Relaxed structures: I4/mmm Rb2HgO2(001) on R-3 Y6WO12(11-20)

6 cells of Rb2HgO2(001) on 2 of Y6WO12(11-20), with [210] along [0001]; the film is strained by +5.0% and −0.7% in the plane and −0.8% along its normal. The learned potential PET-MAD placed the film on the substrate, for up to three pairs of terminations. DFT then relaxed up to 6 Å on each side of the interface, with the rest of the substrate held and the rest of the film rigid, and the same atoms of each slab alone.

The interface (18 Hg, 132 O, 36 Rb, 8 W and 48 Y atoms), relaxed in r2SCAN+rVV10:
242
Lattice="4.4848 8.139 0 -8.3522 8.139 0 0 0 53.76" pbc="T T F"
O -5.177 7.071 7.077
O 1.242 7.071 7.077
Y -4.294 9.079 7.083
Y 2.125 9.079 7.083
O -1.357 2.821 7.801
O -6.141 9.613 7.824
O 0.278 9.613 7.824
O -3.29 10.96 7.801
Y -7.148 7.634 7.966
Y -0.729 7.634 7.966
O -1.555 5.542 8.093
O -3.488 13.681 8.093
O -2.904 8.029 8.26
O 3.515 8.029 8.26
Y -3.838 5.819 8.367
Y 2.58 5.819 8.367
O 0.835 4.333 8.729
O -1.099 12.472 8.729
W -0.942 4.03 9.106
W -2.876 12.169 9.106
O -2.906 3.974 9.68
O -4.84 12.113 9.68
Y -6.392 10.443 9.907
Y 0.026 10.443 9.907
O -7.218 8.244 9.99
O -0.799 8.244 9.99
O -0.367 2.58 10.308
O -4.156 6.584 10.313
O 2.262 6.584 10.313
O -2.301 10.719 10.308
Y -2.91 8.498 10.628
Y 3.509 8.498 10.628
O -0.832 5.128 10.806
O -2.766 13.267 10.806
O -4.921 9.089 11.14
O 1.497 9.089 11.14
Y -6.097 7.112 11.459
Y 0.321 7.112 11.459
Y -3.167 5.057 11.705
Y -5.101 13.196 11.705
O -6.313 11.257 11.98
O 0.105 11.257 11.98
O -2.151 7.066 12.411
O -4.085 15.205 12.411
Y 0.025 3.763 12.56
Y -1.909 11.902 12.56
O -5.142 5.663 12.764
O 1.277 5.663 12.764
O -0.562 1.503 12.925
O -2.496 9.642 12.925
O -2.079 3.975 13.229
Y -4.873 9.998 13.177
Y 1.546 9.998 13.177
O -4.012 12.114 13.229
O -6.494 8.309 13.493
O -0.076 8.309 13.493
W 0 0 14.007
W -1.934 8.139 14.007
O -3.792 7.97 14.521
O 2.627 7.97 14.521
O 0.145 4.164 14.784
Y -5.413 6.28 14.837
Y 1.006 6.28 14.837
O -1.789 12.303 14.784
O -1.371 6.636 15.088
O -3.305 14.775 15.088
O -5.144 10.616 15.249
O 1.274 10.616 15.249
Y -1.959 4.377 15.453
Y -3.893 12.515 15.453
O 0.218 1.073 15.602
O -1.716 9.213 15.602
O -3.963 5.013 16.026
O 2.456 5.013 16.026
Y 1.284 3.069 16.283
Y -0.649 11.208 16.283
Y -4.185 9.14 16.598
Y 2.234 9.14 16.598
O -5.356 7.196 16.856
O 1.062 7.196 16.856
O -1.184 2.996 17.28
O -3.118 11.135 17.28
Y -7.36 7.832 17.428
Y -0.942 7.832 17.428
O -6.109 9.732 17.633
O 0.31 9.732 17.633
O -1.529 5.573 17.794
O -3.463 13.712 17.794
Y -3.906 5.929 18.045
Y 2.512 5.929 18.045
O -3.045 8.044 18.098
O 3.373 8.044 18.098
O 0.891 4.239 18.361
O -1.043 12.378 18.361
W -0.967 4.07 18.875
W -2.9 12.209 18.875
O -2.825 3.9 19.389
O -4.758 12.039 19.389
O -7.241 8.234 19.652
O -0.822 8.234 19.652
Y -6.38 10.349 19.705
Y 0.039 10.349 19.705
O -0.405 2.566 19.956
O -2.338 10.705 19.956
O -4.177 6.546 20.117
O 2.241 6.546 20.117
Y -2.926 8.446 20.322
Y 3.493 8.446 20.322
O -0.749 5.143 20.47
O -2.683 13.282 20.47
O -4.941 9.089 20.931
O 1.485 9.095 20.891
Y 0.293 7.149 21.135
Y -6.125 7.151 21.168
Y -5.145 13.213 21.375
Y -3.206 5.082 21.467
O -6.327 11.254 21.739
O 0.09 11.252 21.753
O -2.109 7.077 22.082
O -4.005 15.177 22.156
Y 0.03 3.73 22.277
Y -1.924 11.842 22.256
O -0.591 1.475 22.546
O 1.316 5.653 22.5
O -5.172 5.617 22.561
O -2.552 9.617 22.568
O -4.03 12.073 22.833
O -2.085 3.936 22.955
Y -4.874 9.938 23.019
Y 1.542 9.94 22.961
O -6.418 8.238 23.222
O -0.002 8.219 23.171
W 0.011 0.096 23.772
W -1.965 8.151 23.753
O 2.71 7.902 24.212
O -3.753 7.94 24.257
Y 0.889 6.409 24.405
O 0.133 4.254 24.49
Y -5.453 6.358 24.517
O -2.025 12.409 24.681
O -1.397 6.628 24.767
Y -4.196 12.841 24.779
O 0.356 1.378 25.048
O -1.522 9.384 25.038
O -3.236 14.931 24.98
Y -2.003 4.396 25.1
O 1.279 10.661 25.073
O -5.105 10.849 25.118
O -4.039 5.148 25.701
O 2.273 5.359 25.803
Y -0.607 11.293 25.863
Y 1.355 3.325 26.016
Rb 2.439 9.031 26.746
Rb -3.386 8.96 27.035
O -0.819 3.636 27.202
Rb -7.193 8.581 27.463
Rb -3.214 13.312 27.892
O -1.139 11.305 27.986
Rb 1.036 6.004 28.146
Rb -3.233 5.456 28.209
O -6.21 11.224 28.163
O -5.45 6.907 28.362
O -1.334 7.486 28.357
O 3.516 7.252 28.475
Hg -0.841 3.378 29.226
Hg -1.025 11.349 29.96
Hg -5.687 11.367 30.06
Hg -5.419 7.258 30.277
Hg -1.205 7.545 30.288
Hg 3.337 7.436 30.389
O -0.908 3.308 31.198
O -0.939 11.503 31.918
O -5.235 11.537 31.967
O -5.362 7.478 32.226
O -1.075 7.482 32.256
O 3.158 7.515 32.327
Rb -3.296 5.402 32.46
Rb 0.983 5.402 32.46
Rb -7.472 9.472 32.46
Rb -3.193 9.472 32.46
Rb 1.086 9.472 32.46
Rb -3.09 13.541 32.46
Rb -1.207 3.367 34.823
Rb -5.383 7.437 34.823
Rb -1.105 7.437 34.823
Rb 3.174 7.437 34.823
Rb -5.281 11.506 34.823
Rb -1.002 11.506 34.823
O -3.296 5.403 35.194
O 0.983 5.403 35.194
O -7.472 9.472 35.194
O -3.193 9.472 35.194
O 1.086 9.472 35.194
O -3.09 13.542 35.194
Hg -3.296 5.403 37.178
Hg 0.983 5.403 37.178
Hg -7.472 9.472 37.178
Hg -3.193 9.472 37.178
Hg 1.086 9.472 37.178
Hg -3.09 13.542 37.178
O -3.296 5.403 39.161
O 0.983 5.403 39.161
O -7.472 9.473 39.161
O -3.193 9.473 39.161
O 1.086 9.473 39.161
O -3.09 13.542 39.161
Rb -1.208 3.367 39.533
Rb -5.384 7.437 39.533
Rb -1.105 7.437 39.533
Rb 3.174 7.437 39.533
Rb -5.281 11.506 39.533
Rb -1.002 11.506 39.533
Rb -3.296 5.402 41.896
Rb 0.984 5.402 41.896
Rb -7.472 9.472 41.896
Rb -3.193 9.471 41.896
Rb 1.086 9.471 41.896
Rb -3.09 13.541 41.896
O -1.208 3.368 42.267
O -5.384 7.437 42.267
O -1.105 7.437 42.267
O 3.174 7.437 42.267
O -5.281 11.507 42.267
O -1.002 11.507 42.267
Hg -1.204 3.373 44.235
Hg -5.381 7.443 44.235
Hg -1.102 7.443 44.235
Hg 3.177 7.443 44.235
Hg -5.278 11.512 44.235
Hg -0.999 11.512 44.235
O -1.202 3.379 46.205
O -5.378 7.449 46.205
O -1.099 7.449 46.205
O 3.18 7.449 46.205
O -5.275 11.518 46.205
O -0.996 11.518 46.205
Rb -3.293 5.409 46.648
Rb 0.986 5.409 46.648
Rb -7.469 9.478 46.648
Rb -3.19 9.478 46.648
Rb 1.089 9.478 46.648
Rb -3.087 13.548 46.648

The strained slab of I4/mmm Rb2HgO2(001) alone (18 Hg, 36 O and 36 Rb atoms), relaxed in r2SCAN+rVV10:
90
Lattice="4.4848 8.139 0 -8.3522 8.139 0 0 0 32" pbc="T T F"
Rb -3.272 5.416 6.595
Rb 1.008 5.416 6.595
Rb -7.448 9.484 6.595
Rb -3.17 9.485 6.595
Rb 1.11 9.485 6.595
Rb -3.066 13.554 6.595
O -1.181 3.386 6.976
O -5.357 7.456 6.976
O -1.078 7.455 6.976
O 3.201 7.456 6.976
O -5.253 11.525 6.976
O -0.975 11.525 6.976
Hg -1.185 3.375 8.943
Hg -5.362 7.445 8.943
Hg -1.082 7.445 8.943
Hg 3.197 7.445 8.943
Hg -5.258 11.514 8.943
Hg -0.979 11.514 8.943
O -1.19 3.365 10.91
O -5.366 7.434 10.91
O -1.087 7.434 10.91
O 3.192 7.434 10.91
O -5.263 11.504 10.909
O -0.984 11.504 10.909
Rb -3.276 5.401 11.286
Rb 1.003 5.401 11.286
Rb -7.452 9.47 11.286
Rb -3.173 9.47 11.286
Rb 1.106 9.47 11.286
Rb -3.07 13.54 11.286
Rb -1.188 3.366 13.649
Rb -5.364 7.436 13.649
Rb -1.085 7.436 13.649
Rb 3.194 7.436 13.649
Rb -5.261 11.505 13.649
Rb -0.982 11.505 13.649
O -3.276 5.401 14.02
O 1.003 5.401 14.02
O -7.452 9.471 14.02
O -3.173 9.471 14.02
O 1.106 9.471 14.02
O -3.07 13.54 14.02
Hg -3.276 5.401 16.004
Hg 1.003 5.401 16.004
Hg -7.452 9.471 16.004
Hg -3.173 9.471 16.004
Hg 1.106 9.471 16.004
Hg -3.07 13.54 16.004
O -3.276 5.402 17.988
O 1.003 5.402 17.988
O -7.452 9.472 17.988
O -3.173 9.472 17.988
O 1.106 9.472 17.988
O -3.07 13.541 17.988
Rb -1.188 3.366 18.36
Rb -5.364 7.436 18.36
Rb -1.085 7.436 18.36
Rb 3.194 7.436 18.36
Rb -5.261 11.505 18.36
Rb -0.982 11.505 18.36
Rb -3.276 5.401 20.723
Rb 1.003 5.401 20.723
Rb -7.452 9.47 20.723
Rb -3.173 9.47 20.723
Rb 1.106 9.47 20.723
Rb -3.07 13.54 20.723
O -1.188 3.367 21.094
O -5.364 7.436 21.094
O -1.085 7.436 21.094
O 3.194 7.436 21.094
O -5.261 11.506 21.094
O -0.982 11.506 21.094
Hg -1.185 3.372 23.061
Hg -5.361 7.442 23.061
Hg -1.082 7.442 23.061
Hg 3.197 7.442 23.061
Hg -5.258 11.511 23.061
Hg -0.979 11.511 23.061
O -1.182 3.378 25.032
O -5.358 7.448 25.032
O -1.079 7.448 25.032
O 3.2 7.448 25.032
O -5.255 11.517 25.032
O -0.976 11.517 25.032
Rb -3.273 5.407 25.475
Rb 1.006 5.407 25.475
Rb -7.449 9.477 25.475
Rb -3.17 9.477 25.475
Rb 1.109 9.477 25.475
Rb -3.067 13.546 25.475
